Relaxed point defects in ZrO2 (I41/amd)

Each is one defect in a periodic cell, named by the atoms that it adds and removes. Nearby atoms may have rearranged, and its site needn't be the most stable one. Unless it was free, the lattice is the bulk crystal's, which may come from another functional.

One interstitial He atom (HeO8Zr4), relaxed in r2SCAN with the lattice free:
13
Lattice="-4.0398 3.9849 -0.0061 8.0822 0.0024 0.0105 6.0523 -5.9758 -5.3794" pbc="T T T"
Zr 9.935 -5.876 -5.321
Zr 13.976 -5.876 -5.342
O 6.075 -3.887 -4.8
O 9.746 -3.882 -4.793
He 11.952 -3.883 -4.388
O 5.909 -1.891 -3.156
O 9.952 -1.891 -3.168
Zr 1.887 0.09 -2.622
Zr 5.885 0.113 -2.616
O 3.885 0.102 -2.089
O 7.928 0.1 -2.078
O 1.87 -0.012 -0.482
O 5.896 0.211 -0.477
